Relaxed point defects in ZnSnAsP (Cc)

Each is one defect in a periodic cell, named by the atoms that it adds and removes. Nearby atoms may have rearranged, and its site needn't be the most stable one. Unless it was free, the lattice is the bulk crystal's, which may come from another functional.

One P vacancy (As12P11Sn12Zn12, charge -3), loosely relaxed in r2SCAN+rVV10:
47
Lattice="8.1086 4.0547 -5.7448 4.0547 -8.1094 5.7456 -4.0547 -8.1094 -5.7456" pbc="T T T"
As 4.014 -4.767 -10.093
Zn 5.81 -0.917 -8.794
Zn 2.064 -5.098 -8.584
P 6.165 -2.814 -7.283
P 2.208 -7.014 -7.162
As 1.965 -3.118 -7.137
As 6.241 -7.169 -7.028
Sn 4.154 -3.082 -5.752
Zn 8.027 -3.024 -5.783
Sn 0.111 -7.095 -5.73
Zn 4.155 -7.083 -5.742
As 8.027 -5.312 -4.514
P 0.118 -9.173 -4.295
P 4.243 -5.149 -4.299
As -0.102 -4.945 -4.271
P 8.224 -1.074 -4.336
As 3.989 -0.9 -4.303
As 4.077 -9.021 -4.19
Sn 6.553 -9.174 -3.013
Sn 2.178 -13.08 -2.894
Zn 2.018 -9.221 -2.853
Zn 6.169 -5.21 -2.896
Sn 2.128 -5.033 -2.904
Zn 1.982 -1.078 -2.86
Sn 6.167 -0.981 -2.86
Sn -1.966 -9.098 -2.792
Zn 10.067 -0.933 -2.829
As 10.067 -7.151 -1.467
P 6.202 -7.092 -1.462
As 6.038 -3.176 -1.451
P 10.18 -2.916 -1.523
P 2.118 -11.09 -1.409
As 1.969 -7.186 -1.427
P 2.14 -2.956 -1.423
As 1.997 0.97 -1.447
Zn -0.08 -14.876 -0.133
Zn 4.02 -11.059 -0.016
Sn 4.164 -7.116 -0.008
Zn 8.07 -6.99 -0.024
Sn 0.038 -2.974 0.006
Zn 4.046 -2.952 0.013
Sn 8.19 -2.998 0.033
Sn 0.419 -12.078 0.385
P 8.291 -5.123 1.415
P 4.141 -9.179 1.454
As 4.005 -4.957 1.46
Sn 1.976 -9.063 2.792

One P vacancy (As12P11Sn12Zn12, charge -1), loosely relaxed in r2SCAN+rVV10:
47
Lattice="8.1086 4.0547 -5.7448 4.0547 -8.1094 5.7456 -4.0547 -8.1094 -5.7456" pbc="T T T"
As 4.005 -4.888 -10.012
Zn 2.003 -5.105 -8.544
P 2.186 -7.019 -7.166
As 6.059 -7.167 -7.147
P 6.163 -3.022 -7.135
Sn 0.099 -7.101 -5.746
Zn 4.073 -7.052 -5.715
Sn 4.055 -3.108 -5.721
Zn 8.077 -3.035 -5.712
As 8.015 -5.17 -4.436
P 0.19 -9.171 -4.328
P 4.175 -5.154 -4.267
As -0.106 -4.918 -4.333
P 8.207 -1.094 -4.335
As 3.984 -0.909 -4.313
As 4.216 -8.994 -4.223
Sn 6.639 -9.141 -2.955
Sn 2.149 -13.041 -2.917
Sn -1.88 -9.119 -2.873
Zn 2.129 -9.132 -2.919
Zn 6.121 -5.179 -2.865
Sn 2.087 -5.013 -2.861
Zn 1.986 -1.08 -2.893
Sn 6.151 -0.984 -2.864
Zn 10.077 -0.997 -2.873
Zn -1.788 -5.138 -2.61
P 2.128 -10.992 -1.502
P 6.185 -7.06 -1.453
P 10.202 -2.933 -1.499
As 5.967 -11.22 -1.407
As 1.944 -7.175 -1.431
As 10.02 -7.126 -1.413
As 6.044 -3.155 -1.439
P 2.127 -2.929 -1.424
Zn -0.013 -15.32 -0.249
Zn 3.975 -11.005 -0.047
Sn 4.142 -7.096 -0.023
Zn 8.002 -6.987 0.016
Sn 0.048 -3.024 0.011
Zn 4.047 -2.952 -0.003
Sn 8.195 -2.998 0.045
Sn 0.166 -11.66 0.054
P 4.149 -9.167 1.432
P 8.279 -5.12 1.424
As 3.986 -4.944 1.441
Sn 2.025 -9.071 2.787
As 6.085 -7.131 4.241

One P vacancy (As12P11Sn12Zn12, charge -2, atomic moments summing to 0.5 μB), relaxed in r2SCAN+rVV10:
47
Lattice="8.1086 4.0547 -5.7448 4.0547 -8.1094 5.7456 -4.0547 -8.1094 -5.7456" pbc="T T T"
As 4.03 -4.844 -10.026
Zn 5.773 -1.061 -8.628
Zn 2.05 -5.091 -8.539
P 6.174 -2.912 -7.189
As 6.127 -7.172 -7.117
P 2.208 -7.011 -7.142
As 1.951 -3.113 -7.112
Sn 0.098 -7.075 -5.736
Zn 4.123 -7.069 -5.701
Sn 4.122 -3.124 -5.708
Zn 8.062 -3.009 -5.741
As 8.022 -5.193 -4.462
P 0.176 -9.165 -4.328
As -0.237 -4.943 -4.269
P 8.219 -1.078 -4.33
As 3.996 -0.906 -4.309
As 4.227 -9.009 -4.187
P 4.194 -5.166 -4.249
Sn 2.164 -13.059 -2.921
Zn 2.108 -9.154 -2.918
Sn 6.722 -9.18 -2.943
Zn 6.145 -5.193 -2.864
Sn 2.042 -5.015 -2.897
Zn 1.98 -1.085 -2.893
Sn 6.165 -0.974 -2.852
Zn 10.089 -0.984 -2.87
Sn -1.885 -9.092 -2.827
P 2.129 -11.022 -1.492
As 10.035 -7.166 -1.462
P 6.224 -7.083 -1.459
P 10.212 -2.923 -1.499
As 1.948 -7.178 -1.441
As 6.061 -3.159 -1.437
P 2.129 -2.94 -1.428
Zn -0.016 -15.155 -0.174
Zn 3.976 -11.067 -0.018
Sn 4.159 -7.121 -0.044
Zn 8.057 -6.975 0.003
Sn 0.033 -3.003 -0.004
Zn 4.051 -2.95 -0.008
Sn 0.236 -11.758 0.137
Sn 8.213 -2.99 0.053
P 4.14 -9.181 1.428
P 8.307 -5.116 1.434
As 4.003 -4.961 1.425
Sn 2.014 -9.073 2.803
As 6.072 -7.134 4.254

One As vacancy (As11P12Sn12Zn12, charge +3), relaxed in r2SCAN+rVV10:
47
Lattice="8.1086 4.0547 -5.7448 4.0547 -8.1094 5.7456 -4.0547 -8.1094 -5.7456" pbc="T T T"
As 4.005 -4.921 -10.045
Zn 2.017 -5.524 -8.842
P 6.239 -2.955 -7.259
As 6.039 -7.231 -7.198
As 6.053 0.924 -7.185
P 2.161 -7.05 -7.125
Zn 8.089 -11.053 -5.758
Sn 0.049 -7.149 -5.752
Zn 4.093 -6.991 -5.779
Zn 8.106 -2.938 -5.731
Sn 4.531 -3.069 -5.496
P 0.131 -9.211 -4.327
P 8.283 -9.179 -4.335
As 3.953 -9.045 -4.321
P 4.208 -5.186 -4.268
As -0.022 -4.991 -4.327
As 8.083 -4.955 -4.325
P 8.251 -1.075 -4.313
As 3.999 -0.881 -4.276
Sn 6.165 -8.744 -3.12
Sn 2.085 -13.2 -2.889
Zn 1.964 -9.181 -2.866
Sn -1.93 -9.143 -2.888
Zn -2.021 -5.081 -2.874
Zn 6.154 -5.163 -2.847
Sn 2.109 -5.006 -2.843
Zn 2.004 -1.121 -2.85
Sn 6.225 -1.025 -2.828
P 2.179 -11.087 -1.52
As 1.948 -7.195 -1.465
P 10.3 -2.963 -1.457
P 6.231 -7.029 -1.359
As 6.038 -3.188 -1.401
P 2.169 -2.954 -1.42
As 1.956 0.884 -1.443
Sn 0.113 -11.138 -0.061
Sn 4.088 -7.109 0.001
Zn 8.175 -7.01 0.002
Sn 0.097 -3.052 0.007
Sn 8.248 -3.094 -0.035
Zn 4.037 -2.969 0.009
Zn 3.714 -11.077 0.197
P 4.221 -9.184 1.416
P 8.214 -5.136 1.439
As 3.983 -4.958 1.426
Sn 2.14 -9.09 2.869
Zn 2.016 -5.173 2.856

One As vacancy (As11P12Sn12Zn12, charge -3), loosely relaxed in r2SCAN+rVV10:
47
Lattice="8.1086 4.0547 -5.7448 4.0547 -8.1094 5.7456 -4.0547 -8.1094 -5.7456" pbc="T T T"
As 4.01 -4.889 -10.026
Zn 1.994 -5.415 -8.795
P 6.236 -2.899 -7.152
As 6.055 0.919 -7.203
As 6.122 -7.152 -7.122
P 2.213 -7.045 -7.136
Sn 3.866 -3.077 -5.971
Sn 0.076 -7.052 -5.76
Zn 8.099 -10.917 -5.659
Zn 4.139 -6.994 -5.652
Zn 8.107 -2.94 -5.737
As -0.021 -4.81 -4.443
P 0.089 -9.147 -4.345
P 4.267 -5.07 -4.306
As 8.09 -4.968 -4.319
P 8.271 -1.059 -4.287
As 4.04 -0.946 -4.336
As 4.089 -8.966 -4.219
P 8.046 -9.163 -4.131
Zn 2.015 -9.133 -2.975
Zn -2.062 -5.165 -2.971
Sn 2.096 -13.096 -2.874
Zn 6.133 -5.36 -2.858
Sn 2.15 -5.024 -2.95
Zn 2.033 -1.048 -2.918
Sn 6.164 -1.027 -2.882
Sn -1.916 -9.035 -2.802
Zn 10.139 -1.04 -2.81
Sn 5.955 -9.906 -2.334
P 2.204 -10.994 -1.54
P 6.22 -7.326 -1.482
As 6.066 -3.232 -1.454
P 2.165 -2.941 -1.47
As 1.977 -7.158 -1.447
P 10.268 -2.927 -1.383
Zn 4.286 -10.898 -0.303
Sn 4.195 -7.11 -0.035
Zn 8.076 -7.059 -0.03
Sn 0.105 -3.03 0.006
Zn 4.063 -2.938 -0.033
Sn 0.24 -11.259 0.074
Sn 8.184 -2.954 0.059
P 4.187 -9.196 1.394
P 8.199 -5.128 1.395
As 3.989 -4.945 1.421
Sn 2.142 -9.044 2.884
As 5.993 -7.159 4.309

One As vacancy (As11P12Sn12Zn12, charge -1), loosely relaxed in r2SCAN+rVV10:
47
Lattice="8.1086 4.0547 -5.7448 4.0547 -8.1094 5.7456 -4.0547 -8.1094 -5.7456" pbc="T T T"
As 4.048 -4.915 -10.061
Zn 2.033 -5.411 -8.821
Zn 6.066 -1.112 -8.609
As 6.058 -7.177 -7.196
P 2.215 -7.019 -7.16
As 6.039 0.926 -7.18
P 6.111 -2.942 -7.126
Sn 3.753 -3.146 -5.923
Sn 0.111 -7.104 -5.763
Zn 8.034 -2.927 -5.751
Zn 8.118 -10.983 -5.728
Zn 4.109 -6.961 -5.689
As 4.041 -0.953 -4.377
P 0.147 -9.17 -4.318
P 8.215 -9.166 -4.262
As 4.061 -8.951 -4.31
P 4.278 -5.102 -4.282
As 0.01 -4.974 -4.28
As 8.08 -4.938 -4.311
P 8.268 -1.063 -4.308
Sn 2.135 -13.148 -2.879
Zn 2.067 -9.143 -2.924
Sn 2.226 -5.061 -2.871
Zn 2.112 -1.083 -2.899
Sn 6.163 -0.993 -2.909
Sn -1.897 -9.034 -2.836
Zn 6.126 -5.229 -2.838
Sn 6.135 -9.507 -2.701
P 2.178 -11.046 -1.482
P 6.242 -7.154 -1.492
As 6.051 -3.164 -1.458
P 2.188 -2.958 -1.451
As 1.959 -7.19 -1.405
P 10.29 -2.948 -1.434
As 1.986 0.913 -1.439
Sn 4.196 -7.104 -0.054
Sn 0.095 -11.181 0.032
Zn 8.066 -7.029 0.001
Sn 0.113 -3.047 -0.012
Sn 8.193 -2.974 0.002
Zn 4.075 -2.936 -0.01
Zn 3.814 -11.075 0.171
P 4.241 -9.163 1.431
P 8.236 -5.102 1.401
As 4.027 -4.955 1.417
Sn 2.141 -9.078 2.872
Zn 2.048 -5.137 2.868

One Zn vacancy (As12P12Sn12Zn11, charge -2), relaxed in r2SCAN+rVV10:
47
Lattice="8.1086 4.0547 -5.7448 4.0547 -8.1094 5.7456 -4.0547 -8.1094 -5.7456" pbc="T T T"
As 4.059 -4.785 -10.246
Zn 2.14 -5.132 -8.704
Zn 5.997 -1.097 -8.668
As 6.043 -7.208 -7.186
P 2.173 -7.004 -7.213
As 1.981 -3.14 -7.202
P 6.204 -2.975 -7.209
As 6.052 0.897 -7.201
Sn 0.042 -7.134 -5.817
Zn 8.085 -2.978 -5.76
Zn 4.05 -7.022 -5.75
Sn 4.14 -3.05 -5.745
P 8.221 -9.342 -4.409
P 0.143 -9.182 -4.313
As 4.025 -9.025 -4.305
P 4.195 -5.135 -4.306
As -0.057 -4.986 -4.324
As 8.059 -4.989 -4.327
P 8.265 -1.113 -4.306
As 3.984 -0.892 -4.279
Zn 2.029 -9.223 -2.88
Sn -1.99 -9.116 -2.925
Sn 6.244 -9.077 -2.905
Zn 6.089 -5.138 -2.858
Sn 2.108 -5.034 -2.882
Sn 6.188 -0.989 -2.877
Sn 2.152 -13.227 -2.836
Zn 10.129 -1.182 -2.807
Zn 2 -0.988 -2.769
P 2.159 -11.098 -1.447
As 1.988 -7.204 -1.443
P 6.219 -7.019 -1.424
As 6.052 -3.136 -1.413
P 2.152 -2.965 -1.437
P 10.437 -3.012 -1.344
As 1.77 -15.264 -1.247
Sn 0.102 -11.254 0.036
Zn 4.043 -11.072 0.004
Sn 4.15 -7.119 0.023
Zn 8.13 -7 -0.001
Sn 8.288 -3.064 -0.037
Sn 0.089 -3.035 0.049
Zn 4.04 -2.961 0.015
P 8.272 -5.127 1.436
P 4.197 -9.2 1.455
As 4.017 -4.962 1.465
Sn 2.108 -9.055 2.897

One Zn vacancy (As12P12Sn12Zn11, charge -1, atomic moments summing to 0.6 μB), relaxed in r2SCAN+rVV10:
47
Lattice="8.1086 4.0547 -5.7448 4.0547 -8.1094 5.7456 -4.0547 -8.1094 -5.7456" pbc="T T T"
As 4.028 -4.806 -10.208
Zn 2.095 -5.126 -8.678
Zn 6.055 -1.115 -8.652
As 6.022 -7.215 -7.204
P 2.177 -7.003 -7.213
As 1.977 -3.141 -7.191
P 6.214 -2.981 -7.187
As 6.032 0.905 -7.207
Sn 0.044 -7.133 -5.815
Zn 4.046 -7.016 -5.75
Sn 4.137 -3.047 -5.736
P 8.259 -9.279 -4.357
P 0.147 -9.181 -4.313
As 4.018 -9.028 -4.323
P 4.198 -5.135 -4.311
As -0.042 -4.982 -4.323
As 8.054 -4.995 -4.328
P 8.269 -1.108 -4.297
As 3.98 -0.887 -4.274
Zn 2.031 -9.217 -2.884
Sn -1.976 -9.105 -2.926
Sn 6.211 -9.094 -2.905
Zn 6.082 -5.137 -2.862
Sn 2.119 -5.035 -2.881
Sn 6.183 -0.987 -2.875
Sn 2.147 -13.231 -2.842
Zn 10.144 -1.194 -2.815
Zn 1.993 -0.992 -2.772
P 2.169 -11.099 -1.457
As 1.99 -7.206 -1.441
P 6.225 -7.022 -1.441
As 6.047 -3.14 -1.421
P 2.164 -2.964 -1.43
P 10.45 -3.025 -1.324
As 1.758 -15.253 -1.222
Sn 0.096 -11.236 -0.021
Zn 4.04 -11.07 0.004
Sn 4.156 -7.123 0.011
Zn -0.008 -7.025 -0.015
Zn 8.113 -7.012 -0.001
Sn 8.277 -3.07 -0.046
Sn 0.09 -3.045 0.014
Zn 4.047 -2.96 0.021
P 8.266 -5.134 1.428
P 4.202 -9.198 1.455
As 4.019 -4.974 1.461
Sn 2.111 -9.048 2.878

One Sn vacancy (As12P12Sn11Zn12, charge -4), loosely relaxed in r2SCAN+rVV10:
47
Lattice="8.1086 4.0547 -5.7448 4.0547 -8.1094 5.7456 -4.0547 -8.1094 -5.7456" pbc="T T T"
As 3.995 -4.952 -10.033
Zn 5.946 -1.131 -8.71
Zn 1.984 -5.037 -8.482
P 2.193 -7.031 -7.157
P 6.189 -2.963 -7.18
As 6.014 0.902 -7.204
As 6.045 -7.187 -7.11
Sn 3.99 -3.126 -5.854
Zn 8.12 -10.95 -5.654
Sn 0.096 -7.109 -5.748
Zn 8.087 -2.975 -5.747
Zn 4.031 -7.177 -5.582
As 4.004 -0.921 -4.386
P 0.168 -9.183 -4.3
P 4.216 -5.146 -4.302
As 8.051 -4.997 -4.322
As -0.071 -4.935 -4.319
P 8.24 -1.078 -4.302
P 7.994 -9.174 -4.152
As 4.373 -9.054 -4.045
Zn 2.18 -9.162 -2.982
Sn 2.144 -13.116 -2.886
Sn -1.921 -9.111 -2.855
Sn 2.13 -5.056 -2.894
Zn 2.03 -1.083 -2.912
Sn 6.134 -0.987 -2.881
Zn 6.085 -5.25 -2.778
Zn 10.118 -1.077 -2.809
As 6.068 -10.946 -1.714
P 6.188 -7.25 -1.603
P 2.179 -11.039 -1.467
As 1.994 -7.197 -1.416
As 6.061 -3.154 -1.445
P 2.16 -2.964 -1.443
P 10.264 -2.977 -1.401
As 1.966 0.92 -1.44
Zn 4.2 -11.085 -0.139
Sn 4.272 -7.093 -0.079
Zn 7.957 -6.96 -0.099
Sn 0.071 -3.043 -0.003
Zn 4.07 -2.961 0.004
Sn 0.156 -11.31 0.071
Sn 8.187 -2.938 0.113
P 4.191 -9.188 1.392
P 8.264 -5.14 1.416
As 3.987 -4.971 1.455
Sn 2.125 -9.08 2.855

One Sn vacancy (As12P12Sn11Zn12, charge -3, atomic moments summing to 0.6 μB), loosely relaxed in r2SCAN+rVV10:
47
Lattice="8.1086 4.0547 -5.7448 4.0547 -8.1094 5.7456 -4.0547 -8.1094 -5.7456" pbc="T T T"
As 4.024 -4.945 -10.049
Zn 5.958 -1.125 -8.715
Zn 2.011 -5.064 -8.572
P 2.197 -7.012 -7.161
P 6.2 -2.96 -7.192
As 6.027 0.897 -7.204
As 6.041 -7.202 -7.114
Sn 0.091 -7.105 -5.754
Sn 4.034 -3.087 -5.833
Zn 8.111 -10.949 -5.671
Zn 8.089 -2.971 -5.749
Zn 4.034 -7.179 -5.591
As 4.009 -0.913 -4.351
P 0.171 -9.178 -4.31
P 4.193 -5.146 -4.321
As 8.056 -4.997 -4.332
As -0.063 -4.929 -4.329
P 8.248 -1.084 -4.302
P 8.025 -9.171 -4.17
As 4.379 -9.078 -4.043
Zn 2.176 -9.156 -2.998
Sn 2.141 -13.122 -2.881
Sn 2.122 -5.046 -2.887
Zn 2.025 -1.083 -2.894
Sn 6.152 -0.992 -2.878
Sn -1.909 -9.12 -2.848
Zn 6.086 -5.265 -2.842
Zn 10.125 -1.082 -2.819
As 6.007 -10.996 -1.637
P 2.159 -11.033 -1.48
P 6.197 -7.21 -1.526
As 6.059 -3.182 -1.452
As 1.985 -7.199 -1.432
P 2.162 -2.961 -1.436
P 10.263 -2.976 -1.409
As 1.963 0.922 -1.439
Zn 4.113 -11.051 -0.091
Zn 8.013 -6.989 -0.073
Sn 4.222 -7.099 -0.048
Sn 0.076 -3.052 0.001
Zn 4.071 -2.956 -0.001
Sn 0.145 -11.303 0.063
Sn 8.19 -2.943 0.092
P 4.184 -9.18 1.418
P 8.256 -5.133 1.41
As 3.995 -4.958 1.45
Sn 2.113 -9.081 2.864

One interstitial P atom (As12P13Sn12Zn12, charge +1), relaxed in r2SCAN+rVV10:
49
Lattice="8.1086 4.0547 -5.7448 4.0547 -8.1094 5.7456 -4.0547 -8.1094 -5.7456" pbc="T T T"
As 4.097 -5.06 -10.076
Zn 1.873 -5.309 -8.604
As 6.011 -7.211 -7.193
As 1.978 -3.077 -7.156
P 6.208 -2.958 -7.204
P 2.191 -7.049 -7.15
Zn 8.082 -2.969 -5.779
Sn 0.105 -7.118 -5.74
Zn 4.075 -6.968 -5.739
Sn 4.174 -3.056 -5.73
As 8.024 -4.944 -4.35
P 8.212 -9.271 -4.263
P 0.137 -9.204 -4.337
As 3.928 -8.969 -4.319
P 4.219 -5.119 -4.3
As -0.052 -4.955 -4.323
P 8.212 -1.136 -4.327
As 3.996 -0.911 -4.29
P 7.068 -11.278 -3.662
Sn 2.063 -13.136 -2.911
Zn 1.97 -9.194 -2.875
Zn -2.036 -5.157 -2.888
Sn 2.129 -5.045 -2.9
Zn 1.99 -1.153 -2.91
Zn 10.082 -1.073 -2.902
Sn -1.871 -9.104 -2.841
Sn 6.04 -8.864 -2.838
Zn 6.085 -5.04 -2.845
Sn 6.171 -1.013 -2.849
P 2.106 -11.074 -1.472
As 1.953 -7.198 -1.459
As 10.004 -7.203 -1.494
P 2.145 -2.985 -1.451
P 10.283 -2.962 -1.528
As 2.06 0.888 -1.525
P 6.188 -6.88 -1.372
As 6.105 -3.118 -1.355
Zn 0.068 -15.085 -0.249
Sn 0.023 -3.207 -0.103
Sn 0.056 -11.187 0.007
Zn 3.928 -11.087 -0.014
Sn 4.09 -7.094 0.01
Zn 8.081 -7.041 0.016
Zn 4.048 -2.961 -0.031
Sn 8.34 -3.051 0.076
P 4.183 -9.209 1.388
P 8.183 -5.17 1.425
As 3.945 -4.937 1.423
Sn 2.092 -9.103 2.802

One interstitial P atom (As12P13Sn12Zn12, charge -1), loosely relaxed in r2SCAN+rVV10:
49
Lattice="8.1086 4.0547 -5.7448 4.0547 -8.1094 5.7456 -4.0547 -8.1094 -5.7456" pbc="T T T"
As 4.018 -4.903 -10.056
Zn 2.021 -5.163 -8.626
Zn 6.02 -1.168 -8.624
As 5.981 -7.172 -7.191
P 2.144 -7.031 -7.188
As 6.109 0.853 -7.237
P 6.256 -2.976 -7.14
As 1.899 -3.266 -7.026
Sn 0.063 -7.064 -5.763
Zn 4.022 -6.973 -5.768
Zn 8.11 -10.957 -5.728
Sn 4.173 -3.14 -5.723
Zn 8.126 -2.921 -5.708
Sn 7.897 -7.07 -5.437
As 4.014 -8.989 -4.381
P 0.093 -9.153 -4.338
P 8.274 -1.053 -4.284
As 4.022 -0.964 -4.3
P 4.237 -5.191 -4.24
As -0.006 -4.999 -4.195
As 7.998 -4.829 -4.162
P 8.046 -9.24 -4.104
Sn 2.261 -13.201 -3.129
Zn 1.981 -9.143 -2.988
Sn -1.928 -9.067 -2.865
Sn 6.184 -1.01 -2.857
Sn 2.168 -5.148 -2.792
Zn 2.081 -1.095 -2.788
Zn 10.153 -1.084 -2.841
Sn 6.007 -9.227 -2.725
Zn 6.051 -5.169 -2.738
P 2.783 -11.069 -2.029
As 1.996 -7.311 -1.367
P 6.209 -7.097 -1.392
As 6.021 -3.14 -1.37
P 2.189 -3.004 -1.424
P 10.294 -2.953 -1.435
P 1.937 -12 -0.267
Zn 8.18 -7.158 -0.094
Sn 4.15 -7.125 0.039
Sn 8.233 -3.088 -0.001
Sn 0.117 -3.034 0.015
Zn 4.033 -2.938 0.034
Zn 4.058 -11.009 0.251
P 8.404 -5.271 1.25
As 3.998 -4.949 1.429
P 4.241 -9.122 1.543
Sn 2.124 -9.1 2.896
As 6.026 -7.138 4.267

One interstitial P atom (As12P13Sn12Zn12, charge -3), loosely relaxed in r2SCAN+rVV10:
49
Lattice="8.1086 4.0547 -5.7448 4.0547 -8.1094 5.7456 -4.0547 -8.1094 -5.7456" pbc="T T T"
As 4.008 -4.943 -10.003
Zn 2.039 -5.137 -8.473
Zn 5.498 -0.998 -8.404
P 6.178 -2.895 -7.179
As 6.075 -7.17 -7.14
P 2.185 -7.029 -7.13
As 6.074 1.025 -7.097
As 1.923 -3.23 -6.971
Sn 0.037 -7.064 -5.76
Zn 7.982 -11.067 -5.696
Zn 4.088 -7.034 -5.716
Sn 4.166 -3.129 -5.707
Sn 8.194 -7.151 -5.556
As 8.133 -4.807 -4.361
As 4.076 -0.891 -4.362
P 0.12 -9.15 -4.314
As 3.979 -9.001 -4.268
P 4.339 -5.176 -4.269
P 8.291 -1.017 -4.312
As -0.259 -4.977 -4.186
Sn 6.328 -10.071 -3.529
Sn 2.147 -5.015 -3.016
Zn 1.994 -9.143 -2.891
P 7.362 -7.928 -2.902
Zn 6.205 -5.046 -2.86
Zn 2.121 -1.134 -2.929
Sn 6.204 -0.934 -2.868
Sn 2.106 -13.096 -2.784
Sn -1.913 -9.057 -2.844
As 2.001 -7.129 -1.478
As 5.978 -3.092 -1.464
P 2.227 -2.98 -1.465
As 1.971 0.832 -1.527
P 2.11 -10.955 -1.447
P 10.217 -2.919 -1.445
P 6.37 -6.809 -1.33
Sn 4.195 -7.143 -0.064
Zn 0.023 -6.883 -0.056
Sn 0.177 -2.997 -0.002
Sn 8.105 -3 -0.005
Zn 4.034 -2.935 0.037
Zn 3.927 -11.118 0.063
Zn 8.171 -6.846 0.149
P 1.164 -13.352 0.789
P 4.233 -9.199 1.438
As 4.043 -4.973 1.423
P 8.267 -5.009 1.567
Sn 2.154 -9.024 2.859
Zn 2.067 -5.094 2.877

One interstitial P atom (As12P13Sn12Zn12, charge +2, atomic moments summing to 0.5 μB), relaxed in r2SCAN+rVV10:
49
Lattice="8.1086 4.0547 -5.7448 4.0547 -8.1094 5.7456 -4.0547 -8.1094 -5.7456" pbc="T T T"
As 4.095 -5.043 -10.044
Zn 1.886 -5.359 -8.586
As 6.001 -7.213 -7.182
P 6.248 -2.947 -7.18
P 2.196 -7.076 -7.124
Sn 0.108 -7.126 -5.722
Zn 4.074 -6.969 -5.712
Sn 4.201 -3.051 -5.735
P 0.132 -9.212 -4.323
As 3.936 -8.98 -4.306
P 4.204 -5.109 -4.297
As -0.052 -4.952 -4.332
As 8.028 -4.972 -4.343
P 8.219 -1.103 -4.313
As 3.989 -0.908 -4.299
P 8.173 -9.285 -4.233
P 6.883 -11.286 -3.829
Sn 2.081 -13.148 -2.914
Zn 1.969 -9.197 -2.859
Zn -2.034 -5.175 -2.89
Sn 2.118 -5.036 -2.886
Zn 6.076 -5.039 -2.854
Zn 1.991 -1.16 -2.915
Zn 10.097 -1.064 -2.902
Sn 6.162 -1.013 -2.856
Sn -1.85 -9.088 -2.804
Sn 6.038 -8.814 -2.8
As 6.086 -11.172 -1.478
P 2.122 -11.093 -1.472
As 1.962 -7.197 -1.454
As 9.996 -7.203 -1.505
P 10.269 -2.963 -1.531
As 2.089 0.879 -1.531
As 6.067 -3.115 -1.37
P 2.142 -2.97 -1.436
P 6.195 -6.843 -1.345
Zn 0.092 -15.106 -0.288
Sn 0.007 -3.197 -0.123
Sn 0.062 -11.198 -0.02
Zn 3.945 -11.092 -0.021
Sn 4.093 -7.089 0.019
Zn 0.006 -7.016 -0.006
Zn 8.095 -7.036 0.025
Sn 8.289 -3.05 0.04
Zn 4.033 -2.965 -0.01
P 4.197 -9.213 1.377
P 8.206 -5.159 1.422
As 3.959 -4.938 1.435
Sn 2.105 -9.106 2.794

One interstitial P atom (As12P13Sn12Zn12, charge -2, atomic moments summing to 0.5 μB), loosely relaxed in r2SCAN+rVV10:
49
Lattice="8.1086 4.0547 -5.7448 4.0547 -8.1094 5.7456 -4.0547 -8.1094 -5.7456" pbc="T T T"
As 4.027 -4.936 -10.017
Zn 2.066 -5.12 -8.48
Zn 5.524 -0.969 -8.363
As 6.055 -7.161 -7.152
P 6.197 -2.885 -7.175
P 2.173 -7.008 -7.13
As 6.066 1.04 -7.088
As 1.951 -3.201 -7.024
Sn 0.056 -7.07 -5.736
Zn 4.073 -7.046 -5.72
Sn 4.174 -3.127 -5.72
Sn 8.141 -7.142 -5.556
As 8.097 -4.8 -4.364
As 4.081 -0.904 -4.375
P 0.148 -9.169 -4.319
As 4.012 -9.03 -4.29
P 4.28 -5.181 -4.278
P 8.29 -1.006 -4.304
As -0.21 -4.986 -4.171
Sn 6.419 -9.913 -3.497
Sn 2.132 -5.03 -2.965
Zn 2.11 -1.179 -2.983
Zn 2.026 -9.198 -2.876
Sn -1.893 -9.04 -2.85
Zn 6.15 -5.024 -2.878
Sn 6.201 -0.912 -2.867
Sn 2.108 -13.102 -2.818
P 7.329 -7.783 -2.772
As 2.069 0.809 -1.605
As 1.987 -7.167 -1.48
As 5.998 -3.07 -1.474
P 2.224 -2.977 -1.467
P 10.24 -2.94 -1.46
P 2.084 -11.014 -1.408
P 6.337 -6.676 -1.215
Zn 0.043 -15.308 -0.209
Zn 3.94 -11.143 0.049
Sn 4.161 -7.141 -0.046
Zn 0.028 -6.871 -0.04
Sn 0.175 -3 -0.002
Sn 8.133 -3.026 -0.018
Zn 4.051 -2.946 0.019
Zn 8.19 -6.843 0.196
P 0.836 -13.44 0.915
P 4.211 -9.214 1.417
As 4.024 -4.971 1.426
P 8.296 -4.992 1.582
Sn 2.128 -9.038 2.835
Zn 2.063 -5.092 2.889

One interstitial As atom (As13P12Sn12Zn12, charge +1), relaxed in r2SCAN+rVV10:
49
Lattice="8.1086 4.0547 -5.7448 4.0547 -8.1094 5.7456 -4.0547 -8.1094 -5.7456" pbc="T T T"
As 3.873 -5.407 -9.893
Zn 1.865 -5.126 -8.524
As 6.04 -7.113 -7.283
P 2.24 -6.994 -7.177
As -1.931 -7.048 -7.128
P 6.222 -2.898 -7.139
As 6.02 0.982 -7.061
Zn 7.415 -11.891 -5.764
Zn 4.134 -6.943 -5.777
Sn 0.263 -7.062 -5.683
Sn 4.14 -2.984 -5.716
As -2.958 -6.63 -4.904
As 4.029 -8.952 -4.373
As 7.993 -4.935 -4.35
P 0.18 -9.135 -4.278
P 4.231 -5.087 -4.334
As 0.054 -4.871 -4.282
P 8.223 -1.236 -4.262
As 3.926 -0.842 -4.223
P 8.444 -8.66 -4.135
Sn -1.955 -8.939 -2.953
Sn 2.077 -13.011 -2.876
Zn 2.091 -9.105 -2.883
Sn 6.199 -9.027 -2.936
Zn 6.063 -5.117 -2.859
Sn 2.208 -4.978 -2.86
Sn 6.149 -0.958 -2.86
Zn 10.115 -1.038 -2.861
Zn 1.909 -1.081 -2.775
Zn -1.806 -5.016 -2.692
As 6.069 -11.183 -1.475
P 2.247 -10.961 -1.454
P 10.057 -3.002 -1.549
As 1.997 -7.139 -1.433
P 6.21 -6.986 -1.441
As 5.921 -3.123 -1.441
P 2.153 -2.94 -1.373
Sn 0.095 -10.998 -0.183
Zn 4.114 -10.996 0.006
Sn 4.152 -7.079 0.011
Zn 0.005 -7.044 -0.015
Zn 8.036 -6.992 0.048
Sn 0.104 -3.289 0.021
Sn 8.062 -3.041 -0.01
Zn 4.019 -2.897 0.063
P 8.186 -5.101 1.449
P 4.168 -9.143 1.464
As 3.966 -4.923 1.452
Sn 2.033 -9.15 2.802
